Relaxed structures from a DFT study of an O vacancy holding one H in amorphous InGaZnO4 of low density (5.24 g/cm³)

They can include metastable forms and reference structures, such as a clean host or a free molecule. Learned potentials proposed many of the starting structures, and made any amorphous part.

A periodic cell (Ga24HIn24O95Zn24, charge +1), relaxed in r2SCAN:
168
Lattice="13.1922 0 0 0 13.1922 0 0 0 13.1922" pbc="T T T"
O 3.627 1.824 0.024
Ga 8.178 0.741 0.448
O 11.464 2.706 0.394
O 9.879 6.738 0.367
O 6.128 8.216 0.371
O 12.173 11.699 0.492
In 11.504 0.513 0.603
O 2.67 12.602 0.585
Zn 12.906 3.977 0.771
O 0.431 0.819 0.979
O 7.208 5.296 0.959
Ga 9.855 3.346 1.115
O 12.868 5.944 1.213
Zn 7.239 11.152 1.333
In 0.894 11.857 1.435
O 8.473 2.228 1.486
O 1.401 9.805 1.547
O 5.403 12.136 1.579
Zn 4.412 6.217 1.718
O 3.273 4.596 1.755
O 8.37 12.663 1.774
In 4.057 0.557 1.903
O 2.71 7.32 2.013
In 10.873 6.502 2.172
Zn 0.955 2.13 2.326
Zn 5.902 8.54 2.265
In 1.489 5.686 2.444
O 10.283 4.489 2.483
O 4.273 9.583 2.618
O 10.934 0.394 2.651
Ga 7.462 5.838 2.658
O 0.422 3.895 2.788
Ga 2.563 8.991 2.788
O 2.708 1.808 2.917
O 5.412 1.928 2.903
O 7.141 9.919 2.866
Zn 7.258 2.4 2.961
O 5.789 6.673 2.989
Zn 3.994 3.307 3.073
O 8.892 6.935 3.144
O 0.348 12.082 3.437
Ga 9.197 13.154 3.377
O 7.272 4.242 3.624
O 11.923 7.6 3.625
In 5.158 11.179 3.588
O 3.615 12.595 3.728
Ga 12.292 0.187 3.891
Zn 8.278 8.698 3.936
O 0.345 1.526 4.191
O 8.626 1.527 4.291
O 6.436 12.762 4.263
Zn 10.093 4.608 4.376
O 1.331 6.246 4.453
O 1.813 9.28 4.46
O 4.174 4.356 4.639
Zn 11.385 9.066 4.626
O 9.221 11.784 4.621
In 2.191 0.522 4.734
Zn 5.126 0.838 4.66
Zn 5.085 6.019 4.765
Ga 12.777 6.579 4.925
Zn 0.76 10.834 4.928
In 0.109 3.49 4.958
O 11.888 5.019 4.953
O 9.655 9.14 5.332
O 11.404 0.137 5.438
Ga 7.333 4.121 5.433
O 4.275 7.655 5.367
O 7.195 8.036 5.405
O 5.591 10.46 5.562
In 7.391 11.548 5.638
O 3.726 1.598 5.689
In 2.281 7.662 5.704
O 8.985 4.808 5.831
O 12.242 10.286 5.786
Zn 10.708 11.583 5.896
Ga 5.624 8.698 6.017
Ga 8.347 1.477 6.105
H 6.99 2.656 6.074
Ga 3.528 3.413 6.082
O 1.4 12.289 6.078
O 1.736 3.797 6.215
O 6.379 5.492 6.188
Zn 8.13 6.559 6.196
O 0.078 7.485 6.507
O 12.455 2.806 6.801
O 7.624 0.037 6.911
Ga 9.323 9.067 7.133
In 11.442 1.141 7.235
O 9.512 2.23 7.339
Zn 12.469 9.159 7.512
O 8.02 10.424 7.454
O 4.455 3.779 7.598
O 9.011 7.348 7.695
O 2.547 7.16 7.778
O 10.444 12.487 7.762
Zn 0.702 3.44 7.861
O 5.573 8.598 7.896
Ga 1.202 12.191 7.867
Zn 6.007 4.871 7.982
Ga 0.816 6.699 8.131
O 10.683 9.671 8.239
Zn 8.524 12.363 8.344
O 13.079 0.226 8.538
O 0.322 10.653 8.534
Ga 9.21 3.443 8.741
Ga 6.827 9.671 8.72
O 7.758 4.603 8.78
O 2.728 12.531 8.788
O 0.213 5.168 8.869
In 4.138 7.695 9.151
O 13.045 7.901 9.161
In 11.642 11.571 9.185
O 1.83 2.787 9.261
O 4.955 5.722 9.442
In 3.759 3.797 9.535
O 10.309 4.81 9.515
In 8.769 6.408 9.544
O 3.025 9.457 9.645
O 6.054 11.084 9.551
Zn 2.681 1.03 9.703
In 4.023 11.287 9.77
O 4.388 1.843 9.932
Zn 11.871 6.197 9.881
O 7.96 8.779 9.854
Zn 9.897 9.299 10.127
O 9.552 2.286 10.203
In 0.998 9.293 10.205
O 8.552 12.487 10.217
Ga 12.987 0.951 10.303
O 12.46 2.673 10.468
O 10.423 7.357 10.604
O 11.533 10.239 10.745
O 11.476 13.137 10.675
Ga 9.706 0.563 10.839
In 0.824 4.04 10.81
O 2.7 4.827 11.031
O 5.32 7.968 10.963
O 1.363 0.657 11.212
Zn 6.844 12.12 11.17
In 10.847 3.665 11.304
In 5.72 5.696 11.42
O 7.711 6.364 11.435
O 4.585 12.51 11.381
O 12.43 5.27 11.613
In 5.193 1.578 11.76
O 5.194 3.739 11.863
O 1.389 7.811 11.913
In 7.241 8.902 11.899
O 0.852 10.485 11.955
O 9.222 9.38 12.207
O 6.901 0.638 12.36
Ga 10.391 8.024 12.382
Ga 12.207 10.382 12.428
Ga 4.532 8.034 12.647
O 6.609 10.814 12.641
O 9.753 0.613 12.682
O 9.387 4.115 12.674
Zn 13.099 6.854 12.681
O 3.536 9.543 12.79
Ga 1.843 1.191 12.908
O 1.28 3.195 12.907
In 3.334 4.074 12.908
O 4.288 6.228 12.941
Ga 8.48 5.668 12.972
O 12.005 8.597 13.025
Ga 1.729 9.216 13.032
In 4.461 11.375 13.116

A periodic cell (Ga24HIn24O95Zn24, charge +1), relaxed in HSE06:
168
Lattice="13.1922 0 0 0 13.1922 0 0 0 13.1922" pbc="T T T"
O 3.627 1.812 0.031
O 9.904 6.704 0.345
O 6.101 8.238 0.349
Ga 8.191 0.75 0.443
O 11.477 2.685 0.445
O 12.193 11.706 0.471
In 11.507 0.508 0.625
O 2.658 12.603 0.587
Zn 12.916 3.966 0.789
O 7.229 5.302 0.943
O 0.434 0.817 0.985
Ga 9.873 3.346 1.124
O 12.879 5.935 1.221
Zn 7.227 11.167 1.339
In 0.889 11.86 1.439
O 8.481 2.237 1.475
O 1.407 9.816 1.53
O 5.369 12.122 1.577
O 3.263 4.597 1.748
Zn 4.391 6.225 1.7
O 8.364 12.677 1.774
In 4.049 0.547 1.908
O 2.69 7.316 2.022
In 10.857 6.495 2.163
Zn 0.972 2.116 2.341
Zn 5.887 8.546 2.251
O 10.291 4.494 2.492
In 1.487 5.68 2.452
Ga 7.458 5.843 2.639
O 10.938 0.366 2.661
O 4.261 9.574 2.651
O 0.442 3.885 2.807
Ga 2.551 8.988 2.781
O 2.722 1.795 2.929
O 5.414 1.919 2.892
Zn 7.26 2.413 2.945
O 7.129 9.915 2.855
O 5.782 6.667 2.966
Zn 3.997 3.306 3.068
O 8.883 6.95 3.1
O 0.336 12.06 3.428
Ga 9.195 13.142 3.38
O 7.273 4.252 3.615
O 11.892 7.557 3.644
In 5.146 11.173 3.594
O 3.612 12.592 3.732
Ga 12.3 0.171 3.895
Zn 8.264 8.69 3.931
O 0.361 1.501 4.202
O 8.625 1.514 4.289
O 6.419 12.742 4.264
Zn 10.14 4.601 4.394
O 1.336 6.26 4.449
O 1.812 9.269 4.458
Zn 5.125 0.843 4.641
O 4.177 4.35 4.639
Zn 11.361 9.044 4.627
O 9.208 11.783 4.634
In 2.207 0.512 4.751
Zn 5.1 6.017 4.761
Ga 12.786 6.56 4.931
Zn 0.758 10.827 4.93
In 0.13 3.461 4.966
O 11.925 4.989 4.986
O 9.64 9.113 5.347
O 11.414 0.124 5.439
Ga 7.355 4.133 5.418
O 4.275 7.639 5.397
O 7.171 8.008 5.382
O 5.602 10.453 5.557
In 7.378 11.563 5.646
O 3.727 1.594 5.691
In 2.286 7.662 5.697
O 8.993 4.831 5.814
O 12.234 10.269 5.771
Zn 10.707 11.576 5.898
Ga 5.625 8.696 6.015
Ga 8.359 1.48 6.101
H 7.007 2.665 6.069
Ga 3.533 3.407 6.076
O 1.408 12.28 6.083
O 1.743 3.791 6.213
O 6.383 5.47 6.195
Zn 8.115 6.564 6.218
O 0.077 7.477 6.506
O 12.474 2.773 6.796
O 7.627 0.048 6.905
Ga 9.315 9.068 7.146
In 11.454 1.124 7.227
O 9.53 2.223 7.333
O 8.019 10.431 7.449
Zn 12.467 9.168 7.515
O 4.447 3.765 7.6
O 8.949 7.369 7.736
O 2.545 7.188 7.777
O 10.458 12.483 7.768
Zn 0.698 3.457 7.861
O 5.583 8.611 7.895
Ga 1.202 12.198 7.872
Zn 6.009 4.843 7.987
Ga 0.82 6.711 8.124
O 10.681 9.665 8.237
Zn 8.531 12.377 8.34
O 13.086 0.232 8.536
O 0.319 10.664 8.551
Ga 9.218 3.426 8.739
Ga 6.822 9.698 8.719
O 7.774 4.582 8.766
O 2.729 12.541 8.785
O 0.231 5.183 8.868
In 4.16 7.695 9.13
O 13.065 7.914 9.164
In 11.645 11.572 9.193
O 1.82 2.789 9.265
O 4.946 5.711 9.444
In 3.73 3.802 9.514
O 10.318 4.805 9.503
In 8.777 6.371 9.549
O 6.041 11.123 9.512
O 3.054 9.464 9.635
Zn 2.697 1.035 9.721
In 4.027 11.303 9.749
Zn 11.881 6.209 9.883
O 7.936 8.848 9.89
O 4.385 1.884 9.975
Zn 9.866 9.301 10.135
O 9.565 2.294 10.207
In 1.049 9.275 10.189
O 8.534 12.535 10.211
Ga 12.992 0.96 10.297
O 12.469 2.678 10.498
O 10.405 7.357 10.598
O 11.477 13.156 10.646
Ga 9.715 0.571 10.845
In 0.83 4.037 10.822
O 11.431 10.3 10.771
O 5.313 7.961 10.947
O 2.708 4.793 11.04
O 1.361 0.668 11.214
Zn 6.825 12.152 11.156
In 10.855 3.681 11.284
In 5.703 5.696 11.421
O 7.706 6.306 11.407
O 4.575 12.511 11.367
O 12.443 5.276 11.598
In 5.207 1.624 11.787
O 5.215 3.756 11.944
O 1.401 7.82 11.917
In 7.224 8.939 11.913
O 0.828 10.467 11.909
O 9.192 9.348 12.266
O 6.894 0.661 12.373
Ga 10.38 8.016 12.38
Ga 12.192 10.382 12.412
Ga 4.517 8.047 12.618
O 6.597 10.842 12.63
O 9.768 0.604 12.687
O 9.428 4.108 12.676
Zn 13.109 6.858 12.692
O 3.533 9.562 12.781
Ga 1.845 1.181 12.913
O 1.289 3.193 12.915
In 3.333 4.061 12.916
Ga 8.492 5.649 12.949
O 4.276 6.247 12.924
O 11.999 8.597 12.996
Ga 1.727 9.239 13.014
In 4.456 11.392 13.096

A periodic cell (Ga24HIn24O95Zn24, net moment 1 μB), relaxed in r2SCAN:
168
Lattice="13.1922 0 0 0 13.1922 0 0 0 13.1922" pbc="T T T"
O 3.622 1.836 0.005
Ga 8.172 0.772 0.44
O 11.472 2.681 0.387
O 9.896 6.773 0.393
O 6.141 8.216 0.432
O 12.248 11.729 0.471
O 2.691 12.619 0.479
In 11.523 0.509 0.588
Zn 12.918 3.926 0.789
O 0.47 0.8 0.994
Ga 9.875 3.355 1.074
O 7.316 5.219 1.102
O 12.918 5.909 1.187
Zn 7.193 11.176 1.432
O 8.508 2.239 1.499
O 1.453 9.768 1.516
In 1.014 11.847 1.492
O 5.351 12.111 1.639
O 3.322 4.588 1.709
Zn 4.505 6.196 1.693
O 8.32 12.714 1.786
In 4.078 0.576 1.914
O 2.767 7.282 1.972
In 10.937 6.497 2.16
Zn 1.033 2.08 2.324
Zn 5.949 8.555 2.343
O 10.319 4.499 2.435
In 1.551 5.641 2.424
O 10.925 0.423 2.642
O 4.298 9.541 2.675
O 5.474 1.996 2.84
O 0.467 3.841 2.762
Ga 7.545 5.842 2.78
Ga 2.584 8.939 2.768
O 7.218 9.905 2.893
O 2.787 1.834 2.958
Zn 7.316 2.554 2.972
O 5.84 6.652 3.026
Zn 4.052 3.344 3.055
O 8.981 6.969 3.2
Ga 9.194 0.023 3.36
O 0.144 11.827 3.357
O 3.097 12.345 3.382
O 11.985 7.554 3.622
In 4.856 11.25 3.677
Ga 12.306 0.062 3.828
O 7.431 4.285 3.798
Zn 8.363 8.753 3.958
O 0.376 1.396 4.146
Zn 10.052 4.66 4.318
O 8.615 1.521 4.365
O 1.38 6.22 4.418
O 6.066 12.805 4.38
O 1.864 9.233 4.454
O 4.036 4.416 4.616
O 9.099 11.845 4.593
In 2.298 0.501 4.737
Zn 11.464 8.982 4.656
Zn 5.473 1.344 4.835
Zn 5.181 5.923 4.798
In 0.049 3.37 4.894
O 11.906 4.953 4.862
Ga 12.825 6.488 4.905
Zn 0.78 10.794 4.904
O 4.33 7.554 5.418
O 7.261 8.096 5.433
O 9.735 9.304 5.37
O 11.555 13.029 5.421
H 6.442 2.605 5.532
O 5.509 10.425 5.555
In 7.259 11.597 5.577
O 3.745 1.63 5.685
Ga 7.481 3.962 5.685
In 2.322 7.612 5.69
O 9.086 4.928 5.84
O 12.311 10.187 5.823
Zn 10.607 11.393 5.815
Ga 5.637 8.669 6.014
O 1.485 12.235 6.048
Ga 3.436 3.439 6.057
Ga 8.625 1.336 6.229
O 1.626 3.732 6.196
O 6.452 5.426 6.24
Zn 8.146 6.566 6.155
O 0.068 7.403 6.48
O 12.34 2.717 6.732
O 7.626 13.18 6.92
In 11.408 0.976 7.114
O 8.222 2.86 7.238
Ga 9.283 9.073 7.15
O 7.951 10.394 7.442
Zn 12.455 9.118 7.513
O 4.332 3.872 7.574
O 8.965 7.367 7.705
O 10.381 12.345 7.714
Zn 0.553 3.414 7.83
O 2.509 7.168 7.779
Ga 1.194 12.156 7.827
O 5.559 8.558 7.902
Zn 5.86 5.011 7.992
Ga 0.785 6.663 8.103
O 10.657 9.63 8.279
Zn 8.47 12.23 8.343
O 13.051 0.19 8.48
O 0.316 10.636 8.522
Ga 6.794 9.635 8.737
Ga 8.794 3.593 8.849
O 0.121 5.148 8.834
O 2.699 12.531 8.78
O 13.021 7.884 9.13
O 1.72 2.78 9.225
O 7.425 4.838 9.191
In 4.077 7.744 9.174
In 11.628 11.54 9.155
In 3.652 3.807 9.504
O 10.104 4.861 9.48
O 4.765 5.77 9.454
In 8.683 6.566 9.615
O 2.986 9.49 9.648
O 6.028 11.055 9.558
Zn 2.594 1.038 9.669
Zn 11.814 6.218 9.841
In 4.003 11.308 9.772
O 4.29 1.858 9.922
O 7.955 8.784 9.884
O 9.411 2.299 10.094
Ga 12.918 0.956 10.236
In 0.948 9.292 10.192
Zn 9.915 9.336 10.164
O 8.498 12.477 10.214
O 12.367 2.672 10.429
O 10.423 7.387 10.626
O 11.392 13.156 10.577
O 11.613 10.231 10.749
Ga 9.632 0.585 10.8
In 0.75 4.009 10.819
O 2.618 4.809 11.026
O 5.351 7.994 10.952
O 1.281 0.668 11.179
In 10.749 3.701 11.186
Zn 6.817 12.114 11.191
In 5.78 5.667 11.296
O 4.619 12.514 11.378
O 12.363 5.278 11.558
O 7.698 6.496 11.583
In 5.169 1.581 11.722
O 5.197 3.738 11.798
O 1.385 7.791 11.876
O 0.905 10.471 11.947
In 7.26 8.905 11.963
O 9.253 9.417 12.197
O 6.888 0.671 12.356
Ga 10.413 8.05 12.404
Ga 12.268 10.391 12.446
O 9.38 4.143 12.645
Ga 4.587 7.999 12.649
O 9.743 0.641 12.651
Zn 13.106 6.826 12.653
O 6.609 10.827 12.688
O 3.581 9.512 12.783
Ga 1.841 1.162 12.874
O 1.267 3.176 12.881
In 3.344 4.077 12.865
O 4.376 6.185 12.901
O 12.037 8.6 13.036
Ga 1.774 9.184 13
Ga 8.48 5.696 13.05
In 4.468 11.368 13.122

A periodic cell (Ga24HIn24O95Zn24, net moment 1 μB), relaxed in HSE06:
168
Lattice="13.1922 0 0 0 13.1922 0 0 0 13.1922" pbc="T T T"
O 3.618 1.823 0.012
Ga 8.183 0.781 0.433
O 9.911 6.748 0.373
O 6.112 8.227 0.407
O 11.485 2.654 0.472
O 12.251 11.734 0.452
O 2.68 12.613 0.494
In 11.518 0.505 0.61
Zn 12.922 3.916 0.813
O 0.47 0.796 0.996
Ga 9.887 3.354 1.087
O 7.34 5.212 1.087
O 12.921 5.904 1.195
Zn 7.193 11.186 1.42
O 8.506 2.25 1.486
O 1.452 9.778 1.504
In 0.992 11.846 1.474
O 5.335 12.107 1.626
O 3.306 4.591 1.708
Zn 4.475 6.207 1.686
O 8.328 12.721 1.776
In 4.074 0.562 1.931
O 2.743 7.282 1.99
In 10.912 6.496 2.153
Zn 1.037 2.067 2.34
Zn 5.939 8.555 2.324
O 10.317 4.508 2.444
In 1.54 5.641 2.433
O 10.932 0.381 2.652
O 4.29 9.537 2.695
O 5.467 1.985 2.84
O 0.483 3.835 2.782
Ga 7.544 5.84 2.762
Ga 2.576 8.945 2.763
O 7.214 9.899 2.868
O 2.79 1.817 2.964
Zn 7.308 2.56 2.958
O 5.836 6.645 3.003
Zn 4.041 3.337 3.052
O 8.967 6.985 3.156
Ga 9.193 0.005 3.362
O 0.176 11.834 3.352
O 3.143 12.356 3.419
O 11.953 7.51 3.639
In 4.877 11.241 3.673
Ga 12.319 0.048 3.833
O 7.42 4.292 3.785
Zn 8.352 8.749 3.949
O 0.387 1.381 4.16
Zn 10.098 4.646 4.337
O 8.629 1.509 4.355
O 1.379 6.226 4.42
O 6.081 12.788 4.375
O 1.864 9.223 4.452
O 4.05 4.401 4.62
O 9.09 11.839 4.604
Zn 11.452 8.961 4.658
In 2.308 0.488 4.75
Zn 5.469 1.324 4.826
Zn 5.186 5.922 4.79
In 0.072 3.346 4.908
O 11.937 4.92 4.898
Ga 12.828 6.469 4.914
Zn 0.787 10.792 4.911
O 4.331 7.549 5.43
O 7.248 8.085 5.418
O 9.729 9.292 5.375
O 11.572 13.01 5.422
H 6.479 2.588 5.522
O 5.526 10.425 5.549
In 7.258 11.607 5.591
O 3.746 1.622 5.686
Ga 7.489 3.975 5.665
In 2.329 7.609 5.677
O 9.08 4.95 5.815
O 12.313 10.171 5.808
Zn 10.609 11.386 5.818
Ga 5.639 8.67 6.007
Ga 3.446 3.429 6.055
O 1.495 12.231 6.062
Ga 8.616 1.339 6.212
O 1.638 3.719 6.197
O 6.447 5.411 6.243
Zn 8.126 6.569 6.178
O 0.062 7.395 6.48
O 12.357 2.689 6.734
O 7.627 13.188 6.917
In 11.423 0.958 7.102
O 8.252 2.87 7.209
Ga 9.285 9.075 7.154
O 7.958 10.398 7.448
Zn 12.456 9.132 7.517
O 4.319 3.863 7.584
O 8.929 7.385 7.726
O 10.399 12.341 7.72
Zn 0.555 3.426 7.832
O 2.508 7.191 7.769
Ga 1.2 12.164 7.84
O 5.565 8.568 7.895
Zn 5.864 4.976 7.999
Ga 0.789 6.674 8.093
O 10.659 9.625 8.275
Zn 8.484 12.248 8.339
O 13.062 0.195 8.484
O 0.316 10.648 8.546
Ga 6.795 9.644 8.733
Ga 8.805 3.594 8.825
O 0.142 5.162 8.83
O 2.708 12.535 8.786
O 13.045 7.897 9.133
O 1.71 2.779 9.239
O 7.448 4.832 9.159
In 4.098 7.738 9.15
In 11.632 11.547 9.164
In 3.623 3.811 9.493
O 10.11 4.871 9.458
O 4.764 5.761 9.465
O 6.024 11.067 9.537
In 8.672 6.557 9.618
O 3.017 9.488 9.637
Zn 2.614 1.039 9.695
Zn 11.823 6.239 9.838
In 4.015 11.314 9.756
O 7.934 8.796 9.901
O 4.291 1.897 9.967
O 9.422 2.317 10.084
Ga 12.924 0.97 10.233
In 1.002 9.276 10.175
Zn 9.884 9.336 10.165
O 8.486 12.525 10.207
O 12.373 2.68 10.47
O 11.392 13.183 10.548
O 10.403 7.389 10.621
Ga 9.641 0.605 10.798
In 0.753 4.01 10.834
O 11.504 10.295 10.772
O 5.334 7.99 10.943
O 2.626 4.777 11.04
In 10.749 3.73 11.146
O 1.28 0.679 11.186
Zn 6.807 12.135 11.181
In 5.742 5.675 11.325
O 4.607 12.512 11.365
O 12.374 5.289 11.539
O 7.68 6.451 11.565
In 5.181 1.618 11.751
O 5.214 3.753 11.884
O 1.389 7.802 11.883
O 0.87 10.455 11.907
In 7.235 8.918 11.964
O 9.213 9.388 12.232
O 6.881 0.687 12.367
Ga 10.394 8.047 12.4
Ga 12.243 10.392 12.428
O 9.756 0.647 12.649
O 9.432 4.138 12.646
Ga 4.561 8.019 12.629
Zn 13.106 6.832 12.664
O 6.594 10.837 12.67
O 3.567 9.537 12.776
Ga 1.84 1.158 12.882
O 1.27 3.176 12.893
In 3.337 4.061 12.88
O 4.342 6.213 12.897
Ga 8.492 5.675 13.026
O 12.02 8.605 13.011
Ga 1.762 9.207 12.987
In 4.463 11.387 13.106

A periodic cell (Ga24HIn24O95Zn24, charge -1), relaxed in r2SCAN:
168
Lattice="13.1922 0 0 0 13.1922 0 0 0 13.1922" pbc="T T T"
O 11.571 2.611 0.32
Ga 8.213 0.805 0.42
O 6.193 8.28 0.398
O 2.68 12.601 0.372
O 9.825 6.79 0.485
O 12.343 11.695 0.502
In 11.585 0.445 0.561
Zn 12.945 3.953 0.737
O 0.53 0.803 1.025
O 7.284 5.241 1.03
Ga 10.009 3.283 1.109
O 12.927 5.922 1.18
Zn 7.123 11.274 1.417
O 8.535 2.283 1.46
O 1.447 9.787 1.518
In 1.094 11.872 1.608
O 5.274 12.156 1.615
O 3.299 4.607 1.706
Zn 4.482 6.226 1.727
In 3.973 0.542 1.834
O 8.253 12.776 1.787
O 2.754 7.291 1.979
In 10.962 6.402 2.184
Zn 5.998 8.579 2.338
Zn 0.99 2.112 2.352
In 1.526 5.677 2.428
O 10.569 4.33 2.479
O 10.902 0.455 2.589
Ga 7.538 5.761 2.733
O 4.288 9.505 2.665
O 5.444 1.95 2.812
O 0.482 3.876 2.795
Ga 2.577 8.954 2.771
Zn 7.329 2.408 2.935
O 2.77 1.812 2.96
Zn 4.013 3.346 2.97
O 5.879 6.667 2.991
O 6.924 10.16 2.972
O 2.986 12.282 3.28
Ga 9.213 13.099 3.346
O 9.105 6.462 3.424
O 0.107 11.925 3.439
O 11.958 7.589 3.631
O 7.222 4.175 3.704
In 4.931 11.203 3.658
Ga 12.211 0.137 3.868
O 0.323 1.442 4.174
O 8.441 1.348 4.313
Zn 10.063 4.786 4.323
O 1.391 6.288 4.412
O 1.832 9.249 4.446
O 9.221 11.607 4.359
Zn 8.148 9.931 4.455
Zn 5.055 1.379 4.615
O 4.14 4.309 4.597
In 2.198 0.426 4.688
Zn 5.114 5.937 4.717
Zn 11.384 9.008 4.664
In 0.02 3.433 4.925
Ga 12.845 6.568 4.924
Zn 0.749 10.787 4.92
O 5.558 12.819 4.872
O 11.905 5.042 4.951
O 7.301 8.316 5.319
O 11.227 0.073 5.362
O 4.327 7.531 5.403
Ga 7.419 4.129 5.521
O 9.77 9.387 5.535
O 5.174 10.35 5.616
O 3.531 1.665 5.738
In 2.338 7.67 5.711
O 12.292 10.231 5.82
Zn 10.565 11.446 5.805
O 9.052 4.806 5.889
Zn 8.254 6.71 5.891
Ga 5.652 8.649 6.005
Ga 8.202 1.32 6.133
H 6.946 2.666 6.094
Ga 3.361 3.505 6.063
O 6.471 5.599 6.113
O 1.452 12.23 6.076
O 1.594 3.946 6.205
O 0.123 7.468 6.508
O 12.398 2.716 6.755
In 5.555 12.07 6.825
O 7.408 0.01 7.054
In 11.347 1.054 7.169
O 9.426 2.13 7.306
Ga 9.318 9.063 7.273
O 4.413 3.896 7.49
Zn 12.489 9.161 7.523
O 9.053 7.285 7.579
O 7.985 10.337 7.641
O 10.403 12.38 7.706
Zn 0.569 3.461 7.846
O 2.575 7.151 7.793
Zn 5.999 4.993 7.889
O 5.655 8.444 7.89
Ga 1.173 12.196 7.866
Ga 0.838 6.705 8.127
Zn 8.503 12.177 8.256
O 10.72 9.605 8.361
O 13.012 0.224 8.465
O 0.309 10.661 8.549
Ga 9.171 3.413 8.675
O 7.721 4.562 8.712
Ga 6.901 9.43 8.816
O 0.178 5.193 8.861
O 2.603 12.537 8.902
O 1.817 2.837 9.173
In 4.162 7.71 9.174
O 13.125 7.935 9.177
In 11.603 11.533 9.19
In 3.742 3.853 9.439
O 10.3 4.787 9.434
O 4.967 5.715 9.41
In 4.336 11.402 9.368
In 8.774 6.374 9.486
O 3.171 9.54 9.56
Zn 2.652 1.073 9.662
O 4.356 1.911 9.87
Zn 11.902 6.223 9.896
O 8.057 8.456 9.867
In 1.172 9.337 10.13
O 6.203 10.492 10.119
Ga 12.941 0.973 10.215
O 9.519 2.299 10.184
Zn 9.943 9.216 10.199
O 8.506 12.521 10.154
O 12.45 2.712 10.342
O 11.44 13.171 10.607
O 10.463 7.286 10.682
Ga 9.667 0.567 10.81
In 0.84 4.029 10.787
O 11.451 10.327 10.838
O 2.713 4.842 10.987
O 5.353 7.862 11.004
O 1.302 0.744 11.161
In 10.848 3.683 11.219
Zn 6.893 12.158 11.202
O 4.762 12.559 11.197
In 5.764 5.675 11.387
O 7.777 6.125 11.408
O 12.468 5.258 11.607
In 5.199 1.589 11.684
In 7.153 9.081 11.827
O 5.221 3.73 11.87
O 1.468 7.805 11.907
O 0.902 10.454 11.886
O 9.171 9.353 12.191
O 6.939 0.736 12.335
Ga 10.361 8.019 12.445
Ga 12.289 10.373 12.441
Zn 13.14 6.878 12.645
O 9.781 0.566 12.665
O 9.55 4.148 12.722
Ga 4.595 8.02 12.702
O 3.613 9.552 12.789
O 6.631 10.942 12.761
Ga 1.84 1.171 12.858
O 1.309 3.205 12.864
In 3.36 4.088 12.858
Ga 8.515 5.627 13.003
O 4.359 6.206 12.963
O 12.014 8.581 13.016
Ga 1.802 9.238 12.994
In 4.488 11.445 12.966
O 3.63 1.825 13.177
